Relaxed surfaces of Y3Ge5 (Fdd2)

Miller indices refer to the conventional cell with roughly a = 5.8 Å, b = 17.4 Å, c = 13.7 Å. A slab's termination, or an adsorbate's site, needn't be the most stable one. Unless it was free, the lattice is the bulk crystal's, which may come from another functional.

A (031) slab (30 Ge and 18 Y atoms), relaxed in RPBE with the first 16 atoms held:
48
Lattice="5.846 0 0 0 22.6171 0 0 0 22.0808" pbc="T T F"
Ge 1.083 10.899 10.352
Ge 3.302 22.207 10.352
Ge 1.462 3.776 10.909
Ge 2.923 15.085 10.909
Ge 2.544 6.856 10.999
Ge 1.84 18.164 10.999
Y 0.092 0.797 11.222
Y 4.385 4.455 11.196
Y 4.292 12.105 11.222
Y 0 15.764 11.196
Y 5.754 8.32 11.258
Y 4.477 19.629 11.258
Ge 2.909 9.364 11.603
Ge 1.475 20.673 11.603
Ge 2.937 1.772 11.729
Ge 1.448 13.081 11.729
Ge 4.304 4.527 7.77
Ge 0.081 15.835 7.77
Ge 0.122 8.594 8.15
Ge 4.262 19.902 8.15
Ge 5.152 0.12 8.28
Ge 5.078 11.428 8.28
Y 1.407 5.693 8.568
Y 2.98 9.317 8.645
Y 2.977 17.001 8.568
Y 1.405 20.626 8.645
Y 2.94 2.03 8.698
Y 1.445 13.339 8.698
Ge 0.1 2.836 8.766
Ge 4.285 14.144 8.766
Ge 4.375 6.74 8.943
Ge 0.009 18.049 8.943
Ge 0.177 6.067 13.241
Ge 4.208 17.375 13.241
Y 1.3 10.829 13.642
Y 3.085 22.138 13.642
Ge 4.486 2.212 13.818
Y 1.464 3.517 13.815
Ge 4.196 10.009 13.777
Ge 5.744 13.521 13.818
Y 2.92 14.826 13.815
Ge 0.188 21.317 13.777
Y 2.955 7.213 13.882
Y 1.43 18.521 13.882
Ge 4.263 4.583 14.528
Ge 0.121 15.892 14.528
Ge 0.064 8.246 14.552
Ge 4.321 19.555 14.552

A (031) slab (30 Ge and 18 Y atoms), relaxed in RPBE with the first 28 atoms held:
48
Lattice="5.846 0 0 0 22.6171 0 0 0 22.0808" pbc="T T F"
Ge 4.263 4.583 6.303
Ge 0.064 8.246 6.279
Ge 0.121 15.892 6.303
Ge 4.321 19.555 6.279
Y 2.955 7.213 6.949
Y 1.43 18.521 6.949
Ge 4.486 2.212 7.013
Y 1.464 3.517 7.016
Ge 5.744 13.521 7.013
Y 2.92 14.826 7.016
Ge 4.196 10.009 7.054
Ge 0.188 21.317 7.054
Y 1.3 10.829 7.188
Y 3.085 22.138 7.188
Ge 0.177 6.067 7.59
Ge 4.208 17.375 7.59
Ge 2.937 1.772 9.102
Ge 1.448 13.081 9.102
Ge 2.909 9.364 9.228
Ge 1.475 20.673 9.228
Y 0.092 0.797 9.609
Y 4.385 4.455 9.635
Y 5.754 8.32 9.573
Y 4.292 12.105 9.609
Y 0 15.764 9.635
Y 4.477 19.629 9.573
Ge 2.544 6.856 9.832
Ge 1.84 18.164 9.832
Ge 1.47 3.756 9.895
Ge 2.914 15.065 9.895
Ge 0.239 10.546 11.504
Ge 4.145 21.855 11.504
Ge 4.383 6.694 11.812
Ge 0.002 18.002 11.812
Ge 0.102 2.945 11.99
Ge 4.282 14.254 11.99
Y 2.979 1.897 12.11
Y 1.406 13.206 12.11
Y 3.009 9.37 12.158
Y 1.375 20.678 12.158
Y 1.421 5.673 12.257
Y 2.963 16.981 12.257
Ge 0.035 0.648 12.941
Ge 4.35 11.956 12.941
Ge 0.077 8.444 12.961
Ge 4.308 19.752 12.961
Ge 4.27 4.55 13.1
Ge 0.114 15.858 13.1

A (031) slab with O added as an adsorbate (30 Ge, 1 O and 18 Y atoms), relaxed in RPBE with the first 22 atoms held:
49
Lattice="5.846 0 0 0 22.6171 0 0 0 22.0808" pbc="T T F"
Ge 4.304 4.527 6.52
Ge 0.081 15.835 6.52
Ge 0.122 8.594 6.9
Ge 4.262 19.902 6.9
Ge 5.152 0.12 7.03
Ge 5.078 11.428 7.03
Y 1.407 5.693 7.318
Y 2.977 17.001 7.318
Y 2.94 2.03 7.448
Y 2.98 9.317 7.395
Y 1.445 13.339 7.448
Y 1.405 20.626 7.395
Ge 0.1 2.836 7.516
Ge 4.285 14.144 7.516
Ge 4.375 6.74 7.693
Ge 0.009 18.049 7.693
Ge 1.083 10.899 9.102
Ge 3.302 22.207 9.102
Ge 1.462 3.776 9.659
Ge 2.544 6.856 9.749
Ge 2.923 15.085 9.659
Ge 1.84 18.164 9.749
Y 5.796 15.812 9.935
Y 4.421 4.494 9.98
Y 5.771 8.325 10.042
Y 4.312 12.086 9.985
Y 4.473 19.601 10.026
Y 0.071 0.817 10.069
Ge 2.928 1.823 10.437
Ge 2.949 9.349 10.416
Ge 1.476 13.117 10.409
Ge 1.434 20.647 10.358
Ge 0.236 6.093 12.031
Ge 4.073 17.334 12.015
Ge 5.514 13.637 12.176
Y 3.047 22.142 12.376
Ge 4.376 9.982 12.489
Ge 0.151 21.305 12.522
Ge 4.482 2.233 12.554
Y 1.496 3.529 12.575
Y 1.329 18.485 12.642
Y 3.044 7.219 12.656
Y 1.568 11.135 12.739
Y 2.716 14.489 12.87
Ge 4.317 4.592 13.317
Ge 5.763 15.836 13.31
Ge 4.253 19.545 13.282
Ge 0.177 8.276 13.351
O 2.394 12.688 13.795

A (031) slab with O added as an adsorbate (30 Ge, 1 O and 18 Y atoms), relaxed in RPBE with the first 28 atoms held:
49
Lattice="5.846 0 0 0 22.6171 0 0 0 22.0808" pbc="T T F"
Ge 4.263 4.583 6.303
Ge 0.064 8.246 6.279
Ge 0.121 15.892 6.303
Ge 4.321 19.555 6.279
Y 2.955 7.213 6.949
Y 1.43 18.521 6.949
Ge 4.486 2.212 7.013
Y 1.464 3.517 7.016
Ge 5.744 13.521 7.013
Y 2.92 14.826 7.016
Ge 4.196 10.009 7.054
Ge 0.188 21.317 7.054
Y 1.3 10.829 7.188
Y 3.085 22.138 7.188
Ge 0.177 6.067 7.59
Ge 4.208 17.375 7.59
Ge 2.937 1.772 9.102
Ge 1.448 13.081 9.102
Ge 2.909 9.364 9.228
Ge 1.475 20.673 9.228
Y 0.092 0.797 9.609
Y 4.385 4.455 9.635
Y 5.754 8.32 9.573
Y 4.292 12.105 9.609
Y 0 15.764 9.635
Y 4.477 19.629 9.573
Ge 2.544 6.856 9.832
Ge 1.84 18.164 9.832
Ge 1.483 3.725 9.928
Ge 2.922 15.05 9.902
Ge 0.171 10.515 11.527
Ge 4.149 21.842 11.507
Ge 4.53 6.647 11.694
Ge 0.001 17.987 11.81
Ge 0.125 2.943 12.05
Ge 4.284 14.217 11.994
Y 2.996 1.896 12.118
Y 1.396 13.164 12.107
Y 2.834 9.236 12.204
Y 1.377 20.675 12.158
Y 2.954 16.941 12.261
Y 1.517 5.773 12.358
Ge 0.036 0.626 12.942
Ge 4.302 11.909 12.96
Ge 4.309 19.734 12.96
Ge 4.286 4.556 13.085
Ge 0.104 15.846 13.109
O 1.59 7.775 13.329
Ge 5.66 8.541 13.286

A (031) slab (30 Ge and 18 Y atoms), relaxed in RPBE with the first 22 atoms held:
48
Lattice="5.846 0 0 0 22.6171 0 0 0 22.0808" pbc="T T F"
Ge 4.304 4.527 6.52
Ge 0.081 15.835 6.52
Ge 0.122 8.594 6.9
Ge 4.262 19.902 6.9
Ge 5.152 0.12 7.03
Ge 5.078 11.428 7.03
Y 1.407 5.693 7.318
Y 2.977 17.001 7.318
Y 2.94 2.03 7.448
Y 2.98 9.317 7.395
Y 1.445 13.339 7.448
Y 1.405 20.626 7.395
Ge 0.1 2.836 7.516
Ge 4.285 14.144 7.516
Ge 4.375 6.74 7.693
Ge 0.009 18.049 7.693
Ge 1.083 10.899 9.102
Ge 3.302 22.207 9.102
Ge 1.462 3.776 9.659
Ge 2.544 6.856 9.749
Ge 2.923 15.085 9.659
Ge 1.84 18.164 9.749
Y 4.412 4.492 9.977
Y 5.744 8.291 10.033
Y 5.818 15.799 9.978
Y 4.486 19.6 10.03
Y 0.066 0.824 10.065
Y 4.318 12.132 10.064
Ge 2.948 9.35 10.348
Ge 1.434 20.658 10.347
Ge 2.914 1.819 10.439
Ge 1.472 13.126 10.44
Ge 0.171 6.085 12.045
Ge 4.211 17.392 12.04
Y 1.319 10.845 12.37
Y 3.067 22.151 12.367
Ge 4.467 2.23 12.55
Ge 4.204 10 12.533
Ge 5.758 13.536 12.546
Ge 0.181 21.307 12.535
Y 1.467 3.536 12.579
Y 2.963 7.219 12.643
Y 2.918 14.845 12.578
Y 1.418 18.525 12.642
Ge 4.273 4.585 13.325
Ge 0.086 8.273 13.333
Ge 0.109 15.888 13.324
Ge 4.297 19.578 13.33

A (031) slab with CO added as an adsorbate (1 C, 30 Ge, 1 O and 18 Y atoms), relaxed in RPBE with the first 22 atoms held:
50
Lattice="5.846 0 0 0 22.6171 0 0 0 22.0808" pbc="T T F"
Ge 4.304 4.527 6.52
Ge 0.081 15.835 6.52
Ge 0.122 8.594 6.9
Ge 4.262 19.902 6.9
Ge 5.152 0.12 7.03
Ge 5.078 11.428 7.03
Y 1.407 5.693 7.318
Y 2.977 17.001 7.318
Y 2.94 2.03 7.448
Y 2.98 9.317 7.395
Y 1.445 13.339 7.448
Y 1.405 20.626 7.395
Ge 0.1 2.836 7.516
Ge 4.285 14.144 7.516
Ge 4.375 6.74 7.693
Ge 0.009 18.049 7.693
Ge 1.083 10.899 9.102
Ge 3.302 22.207 9.102
Ge 1.462 3.776 9.659
Ge 2.544 6.856 9.749
Ge 2.923 15.085 9.659
Ge 1.84 18.164 9.749
Y 4.417 4.491 9.974
Y 5.761 8.302 10.017
Y 5.824 15.796 9.956
Y 4.479 19.6 10.025
Y 0.067 0.823 10.063
Y 4.336 12.136 10.079
Ge 1.431 20.657 10.348
Ge 2.917 1.818 10.437
Ge 2.963 9.356 10.372
Ge 1.484 13.125 10.414
Ge 0.205 6.085 12.017
Ge 4.182 17.361 12.005
Ge 5.711 13.583 12.401
Y 3.063 22.146 12.368
Ge 4.277 9.993 12.516
Y 1.39 10.931 12.469
Ge 0.165 21.301 12.535
Ge 4.468 2.23 12.552
Y 1.477 3.532 12.578
Y 2.998 7.228 12.649
Y 1.406 18.527 12.641
Y 2.873 14.759 12.677
Ge 4.295 4.591 13.308
Ge 0.128 8.265 13.326
Ge 0.081 15.9 13.289
Ge 4.288 19.554 13.315
C 2.362 12.458 14.022
O 2.873 13.305 14.698

A (031) slab with CO added as an adsorbate (1 C, 30 Ge, 1 O and 18 Y atoms), relaxed in RPBE with the first 22 atoms held:
50
Lattice="5.846 0 0 0 22.6171 0 0 0 22.0808" pbc="T T F"
Ge 4.304 4.527 6.52
Ge 0.081 15.835 6.52
Ge 0.122 8.594 6.9
Ge 4.262 19.902 6.9
Ge 5.152 0.12 7.03
Ge 5.078 11.428 7.03
Y 1.407 5.693 7.318
Y 2.977 17.001 7.318
Y 2.94 2.03 7.448
Y 2.98 9.317 7.395
Y 1.445 13.339 7.448
Y 1.405 20.626 7.395
Ge 0.1 2.836 7.516
Ge 4.285 14.144 7.516
Ge 4.375 6.74 7.693
Ge 0.009 18.049 7.693
Ge 1.083 10.899 9.102
Ge 3.302 22.207 9.102
Ge 1.462 3.776 9.659
Ge 2.544 6.856 9.749
Ge 2.923 15.085 9.659
Ge 1.84 18.164 9.749
Y 4.414 4.493 9.977
Y 5.751 8.297 10.03
Y 5.809 15.793 9.978
Y 4.485 19.597 10.029
Y 0.066 0.824 10.063
Y 4.32 12.131 10.062
Ge 1.437 20.655 10.347
Ge 2.916 1.82 10.437
Ge 2.953 9.35 10.351
Ge 1.472 13.128 10.437
Ge 0.191 6.083 12.032
Ge 4.203 17.389 12.044
Y 1.345 10.861 12.382
Y 3.07 22.152 12.367
Ge 4.232 9.999 12.525
Ge 5.735 13.545 12.507
Ge 0.177 21.314 12.524
Ge 4.469 2.232 12.552
Y 1.475 3.531 12.58
Y 2.981 7.223 12.644
Y 2.892 14.823 12.645
Y 1.415 18.535 12.644
Ge 4.284 4.588 13.319
Ge 0.109 8.272 13.323
Ge 0.089 15.897 13.324
Ge 4.302 19.579 13.332
C 3.293 13.505 14.731
O 3.494 12.928 15.709

A (101) slab (30 Ge and 18 Y atoms), relaxed in RPBE with the first 16 atoms held:
48
Lattice="7.5351 0 0 0 17.5985 0 0 0 22.0376" pbc="T T F"
Ge 0.407 1.115 10.344
Ge 4.175 3.284 10.344
Ge 4.581 8.799 10.926
Ge 0.814 13.199 10.926
Ge 0.113 7.684 11.042
Ge 3.881 14.314 11.042
Y 5.261 0 11.212
Y 1.493 4.4 11.212
Y 1.632 10.246 11.171
Y 5.4 11.752 11.171
Y 5.328 5.847 11.341
Y 1.561 16.152 11.341
Ge 2.612 1.535 11.668
Ge 6.379 2.865 11.668
Ge 2.601 7.265 11.693
Ge 6.369 14.734 11.693
Ge 1.572 10.216 7.647
Ge 5.34 11.782 7.647
Ge 5.461 0.081 8.157
Ge 1.694 4.319 8.157
Ge 4.671 5.233 8.373
Ge 0.903 16.765 8.373
Y 2.754 1.472 8.548
Y 6.521 2.928 8.548
Y 6.494 8.864 8.611
Y 2.726 13.134 8.611
Ge 7.342 5.932 8.652
Ge 3.574 16.067 8.652
Y 2.538 7.304 8.753
Y 6.305 14.694 8.753
Ge 3.736 10.195 8.91
Ge 7.503 11.803 8.91
Ge 6.875 10.104 13.256
Ge 3.107 11.894 13.256
Y 0.431 1.316 13.63
Y 4.198 3.083 13.63
Ge 3.237 0.138 13.833
Ge 7.004 4.262 13.833
Ge 2.93 5.751 13.836
Ge 6.698 16.247 13.836
Y 0.455 7.412 13.912
Y 4.151 8.886 13.855
Y 0.383 13.112 13.855
Y 4.223 14.587 13.912
Ge 5.368 6.109 14.482
Ge 1.601 15.89 14.482
Ge 1.527 10.258 14.558
Ge 5.295 11.74 14.558

A (101) slab (30 Ge and 18 Y atoms), relaxed in RPBE with the first 28 atoms held:
48
Lattice="7.5351 0 0 0 17.5985 0 0 0 22.0376" pbc="T T F"
Ge 1.527 10.258 6.23
Ge 5.295 11.74 6.23
Ge 5.368 6.109 6.305
Ge 1.601 15.89 6.305
Y 0.455 7.412 6.876
Y 4.151 8.886 6.933
Y 0.383 13.112 6.933
Y 4.223 14.587 6.876
Ge 3.237 0.138 6.955
Ge 7.004 4.262 6.955
Ge 2.93 5.751 6.952
Ge 6.698 16.247 6.952
Y 0.431 1.316 7.158
Y 4.198 3.083 7.158
Ge 6.875 10.104 7.532
Ge 3.107 11.894 7.532
Ge 2.612 1.535 9.119
Ge 6.379 2.865 9.119
Ge 2.601 7.265 9.094
Ge 6.369 14.734 9.094
Y 5.328 5.847 9.447
Y 1.561 16.152 9.447
Y 5.261 0 9.575
Y 1.493 4.4 9.575
Y 1.632 10.246 9.617
Y 5.4 11.752 9.617
Ge 0.113 7.684 9.745
Ge 3.881 14.314 9.745
Ge 4.714 8.805 9.772
Ge 0.946 13.193 9.772
Ge 0.352 0.956 10.558
Ge 4.12 3.444 10.558
Ge 3.764 10.17 11.819
Ge 7.532 11.828 11.819
Y 2.59 7.299 12.033
Y 6.357 14.699 12.033
Ge 7.408 5.953 12.108
Ge 3.641 16.045 12.108
Y 2.763 1.437 12.221
Y 6.53 2.963 12.221
Y 6.502 8.863 12.182
Y 2.735 13.135 12.182
Ge 4.854 5.391 12.487
Ge 1.086 16.607 12.487
Ge 5.518 0.085 12.605
Ge 1.751 4.314 12.605
Ge 1.591 10.24 13.09
Ge 5.358 11.758 13.09

A (101) slab with O added as an adsorbate (30 Ge, 1 O and 18 Y atoms), relaxed in RPBE with the first 28 atoms held:
49
Lattice="7.5351 0 0 0 17.5985 0 0 0 22.0376" pbc="T T F"
Ge 1.527 10.258 6.23
Ge 5.295 11.74 6.23
Ge 5.368 6.109 6.305
Ge 1.601 15.89 6.305
Y 0.455 7.412 6.876
Y 4.151 8.886 6.933
Y 0.383 13.112 6.933
Y 4.223 14.587 6.876
Ge 3.237 0.138 6.955
Ge 7.004 4.262 6.955
Ge 2.93 5.751 6.952
Ge 6.698 16.247 6.952
Y 0.431 1.316 7.158
Y 4.198 3.083 7.158
Ge 6.875 10.104 7.532
Ge 3.107 11.894 7.532
Ge 2.612 1.535 9.119
Ge 6.379 2.865 9.119
Ge 2.601 7.265 9.094
Ge 6.369 14.734 9.094
Y 5.328 5.847 9.447
Y 1.561 16.152 9.447
Y 5.261 0 9.575
Y 1.493 4.4 9.575
Y 1.632 10.246 9.617
Y 5.4 11.752 9.617
Ge 0.113 7.684 9.745
Ge 3.881 14.314 9.745
Ge 4.664 8.811 9.818
Ge 0.874 13.223 9.808
Ge 4.194 3.167 10.187
O 1.174 3.067 11.573
Ge 7.488 17.594 11.58
Ge 0.106 6.04 11.758
Ge 3.766 10.312 11.783
Ge 7.525 11.806 11.818
Ge 3.723 16.062 11.833
Y 6.661 3.063 12.023
Y 2.711 7.43 12.028
Y 2.536 1.478 12.074
Y 6.409 14.721 12.069
Y 6.476 8.907 12.218
Y 2.678 13.184 12.22
Ge 3.692 4.503 12.374
Ge 5.357 0.167 12.882
Ge 5.427 6.197 12.875
Ge 1.491 16.053 12.974
Ge 1.63 10.27 13.099
Ge 5.379 11.825 13.122

A (101) slab (30 Ge and 18 Y atoms), relaxed in RPBE with the first 28 atoms held:
48
Lattice="7.5351 0 0 0 17.5985 0 0 0 22.0376" pbc="T T F"
Ge 1.527 10.258 6.23
Ge 5.295 11.74 6.23
Ge 5.368 6.109 6.305
Ge 1.601 15.89 6.305
Y 0.455 7.412 6.876
Y 4.151 8.886 6.933
Y 0.383 13.112 6.933
Y 4.223 14.587 6.876
Ge 3.237 0.138 6.955
Ge 7.004 4.262 6.955
Ge 2.93 5.751 6.952
Ge 6.698 16.247 6.952
Y 0.431 1.316 7.158
Y 4.198 3.083 7.158
Ge 6.875 10.104 7.532
Ge 3.107 11.894 7.532
Ge 2.612 1.535 9.119
Ge 6.379 2.865 9.119
Ge 2.601 7.265 9.094
Ge 6.369 14.734 9.094
Y 5.328 5.847 9.447
Y 1.561 16.152 9.447
Y 5.261 0 9.575
Y 1.493 4.4 9.575
Y 1.632 10.246 9.617
Y 5.4 11.752 9.617
Ge 0.113 7.684 9.745
Ge 3.881 14.314 9.745
Ge 4.659 8.797 9.816
Ge 0.879 13.206 9.802
Ge 4.14 3.176 10.134
Ge 0.094 0.345 11.452
Ge 0.051 5.884 11.805
Ge 3.761 10.275 11.788
Ge 7.528 11.784 11.825
Ge 3.818 16.009 11.893
Y 2.657 7.383 12.032
Y 2.831 1.296 12.144
Y 6.35 3.076 12.114
Y 6.506 14.728 12.053
Y 6.46 8.833 12.213
Y 2.695 13.192 12.211
Ge 3.534 4.317 12.351
Ge 5.493 0.155 12.849
Ge 5.332 6.062 12.92
Ge 1.52 16.158 12.893
Ge 1.618 10.228 13.096
Ge 5.38 11.79 13.118

A (101) slab with CO added as an adsorbate (1 C, 30 Ge, 1 O and 18 Y atoms), relaxed in RPBE with the first 28 atoms held:
50
Lattice="7.5351 0 0 0 17.5985 0 0 0 22.0376" pbc="T T F"
Ge 1.527 10.258 6.23
Ge 5.295 11.74 6.23
Ge 5.368 6.109 6.305
Ge 1.601 15.89 6.305
Y 0.455 7.412 6.876
Y 4.151 8.886 6.933
Y 0.383 13.112 6.933
Y 4.223 14.587 6.876
Ge 3.237 0.138 6.955
Ge 7.004 4.262 6.955
Ge 2.93 5.751 6.952
Ge 6.698 16.247 6.952
Y 0.431 1.316 7.158
Y 4.198 3.083 7.158
Ge 6.875 10.104 7.532
Ge 3.107 11.894 7.532
Ge 2.612 1.535 9.119
Ge 6.379 2.865 9.119
Ge 2.601 7.265 9.094
Ge 6.369 14.734 9.094
Y 5.328 5.847 9.447
Y 1.561 16.152 9.447
Y 5.261 0 9.575
Y 1.493 4.4 9.575
Y 1.632 10.246 9.617
Y 5.4 11.752 9.617
Ge 0.113 7.684 9.745
Ge 3.881 14.314 9.745
Ge 4.63 8.775 9.81
Ge 0.909 13.196 9.832
Ge 0.392 1.237 10.204
Ge 3.799 4.21 11.489
Ge 7.482 11.667 11.752
Ge 7.523 5.952 11.853
Ge 3.755 10.177 11.857
Ge 3.575 16.03 11.88
Y 2.674 1.457 12.114
Y 2.678 7.26 12.059
Y 6.303 14.637 12.066
Y 6.455 2.993 12.165
Y 6.434 8.781 12.221
Y 2.652 13.104 12.278
Ge 0.234 17.274 12.331
Ge 5.275 0.202 12.632
Ge 1.667 4.301 12.892
Ge 5.269 5.865 12.929
Ge 1.569 10.184 13.104
Ge 5.364 11.747 13.127
C 0.569 14.306 13.589
O 1.54 14.129 14.265

A (101) slab (30 Ge and 18 Y atoms), relaxed in RPBE with the first 28 atoms held:
48
Lattice="7.5351 0 0 0 17.5985 0 0 0 22.0376" pbc="T T F"
Ge 1.527 10.258 6.23
Ge 5.295 11.74 6.23
Ge 5.368 6.109 6.305
Ge 1.601 15.89 6.305
Y 0.455 7.412 6.876
Y 4.151 8.886 6.933
Y 0.383 13.112 6.933
Y 4.223 14.587 6.876
Ge 3.237 0.138 6.955
Ge 7.004 4.262 6.955
Ge 2.93 5.751 6.952
Ge 6.698 16.247 6.952
Y 0.431 1.316 7.158
Y 4.198 3.083 7.158
Ge 6.875 10.104 7.532
Ge 3.107 11.894 7.532
Ge 2.612 1.535 9.119
Ge 6.379 2.865 9.119
Ge 2.601 7.265 9.094
Ge 6.369 14.734 9.094
Y 5.328 5.847 9.447
Y 1.561 16.152 9.447
Y 5.261 0 9.575
Y 1.493 4.4 9.575
Y 1.632 10.246 9.617
Y 5.4 11.752 9.617
Ge 0.113 7.684 9.745
Ge 3.881 14.314 9.745
Ge 4.654 8.775 9.799
Ge 0.89 13.198 9.824
Ge 0.393 1.236 10.201
Ge 3.795 4.219 11.502
Ge 3.764 10.179 11.824
Ge 7.522 5.958 11.857
Ge 0.003 11.804 11.855
Ge 3.533 15.986 11.935
Y 6.216 14.668 12.021
Y 2.653 1.465 12.116
Y 2.69 7.243 12.056
Y 6.45 2.988 12.159
Y 6.458 8.807 12.217
Y 2.771 13.05 12.168
Ge 0.184 17.275 12.333
Ge 5.233 0.193 12.646
Ge 1.661 4.306 12.903
Ge 5.278 5.865 12.948
Ge 1.602 10.181 13.097
Ge 5.379 11.744 13.124

A (101) slab with O added as an adsorbate (30 Ge, 1 O and 18 Y atoms), relaxed in RPBE with the first 22 atoms held:
49
Lattice="7.5351 0 0 0 17.5985 0 0 0 22.0376" pbc="T T F"
Ge 1.572 10.216 6.397
Ge 5.34 11.782 6.397
Ge 5.461 0.081 6.907
Ge 1.694 4.319 6.907
Ge 4.671 5.233 7.123
Ge 0.903 16.765 7.123
Y 2.754 1.472 7.298
Y 6.521 2.928 7.298
Ge 7.342 5.932 7.402
Y 6.494 8.864 7.361
Y 2.726 13.134 7.361
Ge 3.574 16.067 7.402
Y 2.538 7.304 7.503
Y 6.305 14.694 7.503
Ge 3.736 10.195 7.66
Ge 7.503 11.803 7.66
Ge 0.407 1.115 9.094
Ge 4.175 3.284 9.094
Ge 4.581 8.799 9.676
Ge 0.814 13.199 9.676
Ge 0.113 7.684 9.792
Ge 3.881 14.314 9.792
Y 1.581 10.275 9.925
Y 5.351 11.734 9.926
Y 1.491 4.458 10.002
Y 5.344 17.58 10.042
Y 5.306 5.836 10.122
Y 1.545 16.146 10.098
Ge 2.608 1.475 10.386
Ge 2.583 7.33 10.41
Ge 6.371 14.695 10.429
Ge 6.35 2.887 10.521
Ge 6.854 10.116 11.995
Ge 3.083 11.906 12.009
Ge 3.375 17.448 12.28
Ge 2.907 5.857 12.503
Ge 6.933 4.382 12.578
Y 4.118 8.916 12.609
Y 0.369 13.121 12.619
Ge 6.806 16.207 12.596
Y 3.952 3 12.655
Y 0.42 7.433 12.674
Y 4.281 14.561 12.671
Y 0.803 1.553 12.778
Ge 5.309 6.218 13.215
Ge 1.501 10.264 13.297
Ge 5.281 11.743 13.294
Ge 1.659 15.84 13.283
O 2.279 2.564 13.758

A (101) slab with O added as an adsorbate (30 Ge, 1 O and 18 Y atoms), relaxed in RPBE with the first 28 atoms held:
49
Lattice="7.5351 0 0 0 17.5985 0 0 0 22.0376" pbc="T T F"
Ge 1.527 10.258 6.23
Ge 5.295 11.74 6.23
Ge 5.368 6.109 6.305
Ge 1.601 15.89 6.305
Y 0.455 7.412 6.876
Y 4.151 8.886 6.933
Y 0.383 13.112 6.933
Y 4.223 14.587 6.876
Ge 3.237 0.138 6.955
Ge 7.004 4.262 6.955
Ge 2.93 5.751 6.952
Ge 6.698 16.247 6.952
Y 0.431 1.316 7.158
Y 4.198 3.083 7.158
Ge 6.875 10.104 7.532
Ge 3.107 11.894 7.532
Ge 2.612 1.535 9.119
Ge 6.379 2.865 9.119
Ge 2.601 7.265 9.094
Ge 6.369 14.734 9.094
Y 5.328 5.847 9.447
Y 1.561 16.152 9.447
Y 5.261 0 9.575
Y 1.493 4.4 9.575
Y 1.632 10.246 9.617
Y 5.4 11.752 9.617
Ge 0.113 7.684 9.745
Ge 3.881 14.314 9.745
Ge 4.609 8.773 9.826
Ge 0.876 13.194 9.836
Ge 0.401 1.256 10.161
Ge 3.802 4.2 11.478
Ge 7.404 11.441 11.636
Ge 7.525 5.918 11.851
Ge 3.737 10.177 11.872
Ge 3.594 16.003 11.888
Y 2.688 1.467 12.109
Y 2.67 7.251 12.064
Y 6.459 2.974 12.167
Y 6.4 8.699 12.238
Y 6.578 14.569 12.243
Ge 0.219 17.406 12.27
Y 2.39 13.238 12.468
Ge 5.267 0.188 12.634
Ge 1.67 4.268 12.881
Ge 5.265 5.826 12.936
Ge 1.529 10.173 13.121
Ge 5.383 11.655 13.144
O 0.749 14.149 13.299

A (101) slab (30 Ge and 18 Y atoms), relaxed in RPBE with the first 22 atoms held:
48
Lattice="7.5351 0 0 0 17.5985 0 0 0 22.0376" pbc="T T F"
Ge 1.572 10.216 6.397
Ge 5.34 11.782 6.397
Ge 5.461 0.081 6.907
Ge 1.694 4.319 6.907
Ge 4.671 5.233 7.123
Ge 0.903 16.765 7.123
Y 2.754 1.472 7.298
Y 6.521 2.928 7.298
Ge 7.342 5.932 7.402
Y 6.494 8.864 7.361
Y 2.726 13.134 7.361
Ge 3.574 16.067 7.402
Y 2.538 7.304 7.503
Y 6.305 14.694 7.503
Ge 3.736 10.195 7.66
Ge 7.503 11.803 7.66
Ge 0.407 1.115 9.094
Ge 4.175 3.284 9.094
Ge 4.581 8.799 9.676
Ge 0.814 13.199 9.676
Ge 0.113 7.684 9.792
Ge 3.881 14.314 9.792
Y 1.583 10.267 9.941
Y 5.351 11.731 9.943
Y 1.507 4.454 10.026
Y 5.275 17.546 10.029
Y 5.335 5.859 10.099
Y 1.569 16.136 10.096
Ge 2.628 1.47 10.381
Ge 6.4 2.932 10.384
Ge 2.598 7.318 10.435
Ge 6.366 14.681 10.433
Ge 6.855 10.109 12.029
Ge 3.087 11.887 12.03
Y 4.202 3.077 12.347
Y 0.435 1.319 12.352
Ge 3.235 0.138 12.584
Ge 6.999 4.257 12.593
Ge 2.937 5.764 12.574
Y 4.136 8.891 12.614
Y 0.367 13.104 12.614
Ge 6.714 16.227 12.581
Y 0.455 7.419 12.665
Y 4.23 14.574 12.666
Ge 5.369 6.119 13.228
Ge 1.608 15.875 13.235
Ge 1.507 10.257 13.338
Ge 5.272 11.735 13.341
